Relaxed point defects in HfN2Li2 (P63/mmc)

Each is one defect in a periodic cell, named by the atoms that it adds and removes. Nearby atoms may have rearranged, and its site needn't be the most stable one. Unless it was free, the lattice is the bulk crystal's, which may come from another functional.

One N vacancy (Hf24Li48N47, net moment 0.9 μB), relaxed in PBEsol:
119
Lattice="-9.479 -5.4727 0 9.479 -5.4727 0 0 0 11.3329" pbc="T T T"
Li -3.126 -7.316 0.725
Li 3.126 -7.316 0.725
Li 0 -7.232 0.664
Li -7.843 -4.593 0.664
Li -4.737 -4.557 0.659
Li -1.584 -4.561 0.659
Li 1.584 -4.561 0.659
Li 4.737 -4.557 0.659
Li 7.843 -4.593 0.664
Li -3.157 -1.828 0.659
Li 0 -1.786 0.725
Li 3.157 -1.828 0.659
N -7.882 -6.373 1.548
N -4.736 -6.387 1.51
N -1.561 -6.375 1.548
N 1.561 -6.375 1.548
N 4.736 -6.387 1.51
N 7.882 -6.373 1.548
N -6.321 -3.67 1.548
N 6.321 -3.67 1.548
N -3.16 -3.648 1.516
N 0 -3.645 1.51
N 3.16 -3.648 1.516
Hf -4.754 -8.199 2.821
Hf 4.754 -8.199 2.821
Hf -6.313 -5.476 2.756
Hf -3.175 -5.465 2.821
Hf 0 -5.466 2.756
Hf 3.175 -5.465 2.821
Hf 6.313 -5.476 2.756
Hf -1.579 -2.754 2.821
Hf 1.579 -2.754 2.821
Hf -1.671 -8.156 3.001
Hf 1.671 -8.156 3.001
Hf 0 -0.105 3.001
N 0 -9.121 3.867
N -4.758 -6.374 4.122
N 4.758 -6.374 4.122
N 0 -3.669 4.122
N -3.16 -3.648 4.124
N 3.16 -3.648 4.124
N -3.155 -9.09 4.17
N 3.155 -9.09 4.17
N -1.605 -6.405 4.17
N 1.605 -6.405 4.17
N -1.55 -0.924 4.17
N 1.55 -0.924 4.17
Li -3.225 -7.259 5.036
Li 3.225 -7.259 5.036
Li 0 -7.222 5.008
Li -7.834 -4.598 5.008
Li -4.739 -4.558 4.959
Li -1.583 -4.562 4.959
Li 1.583 -4.562 4.959
Li 4.739 -4.558 4.959
Li 7.834 -4.598 5.008
Li 0 -1.9 5.036
Li -3.157 -1.826 4.959
Li 3.157 -1.826 4.959
Li -3.16 -3.648 6.317
Li 3.16 -3.648 6.317
Li 0 -9.121 6.362
Li -7.875 -6.39 6.352
Li -1.572 -6.361 6.352
Li 1.572 -6.361 6.352
Li 7.875 -6.39 6.352
Li -4.803 -6.348 6.356
Li 4.803 -6.348 6.356
Li -6.303 -3.667 6.352
Li 0 -3.722 6.356
Li 6.303 -3.667 6.352
N -1.557 -10.02 7.185
N 1.557 -10.02 7.185
N -3.171 -7.29 7.177
N 0 -7.323 7.185
N 3.171 -7.29 7.177
N -1.601 -4.557 7.208
N 1.601 -4.557 7.208
N -4.726 -4.545 7.208
N 4.726 -4.545 7.208
N -3.153 -1.844 7.208
N 0 -1.838 7.177
N 3.153 -1.844 7.208
Hf -1.586 -8.205 8.435
Hf 1.586 -8.205 8.435
Hf 0 -0.007 8.435
Hf -3.164 -5.471 8.451
Hf 3.164 -5.471 8.451
Hf -4.736 -2.734 8.451
Hf -1.579 -2.741 8.451
Hf 1.579 -2.741 8.451
Hf 4.736 -2.734 8.451
Hf -6.318 -5.474 8.654
Hf 0 -5.471 8.654
Hf 6.318 -5.474 8.654
N -6.32 -7.285 9.812
N -3.157 -7.298 9.771
N 0 -7.284 9.8
N 3.157 -7.298 9.771
N 6.32 -7.285 9.812
N -7.888 -4.567 9.8
N -4.75 -4.566 9.812
N -1.569 -4.567 9.812
N 1.569 -4.567 9.812
N 4.75 -4.566 9.812
N 7.888 -4.567 9.8
N 0 -1.821 9.771
Li 0 -9.121 10.537
Li -3.16 -3.648 10.637
Li 3.16 -3.648 10.637
Li -3.162 -9.069 10.654
Li 3.162 -9.069 10.654
Li -4.691 -6.413 10.671
Li -1.626 -6.409 10.654
Li 1.626 -6.409 10.654
Li 4.691 -6.413 10.671
Li 0 -3.592 10.671
Li -1.536 -0.94 10.654
Li 1.536 -0.94 10.654
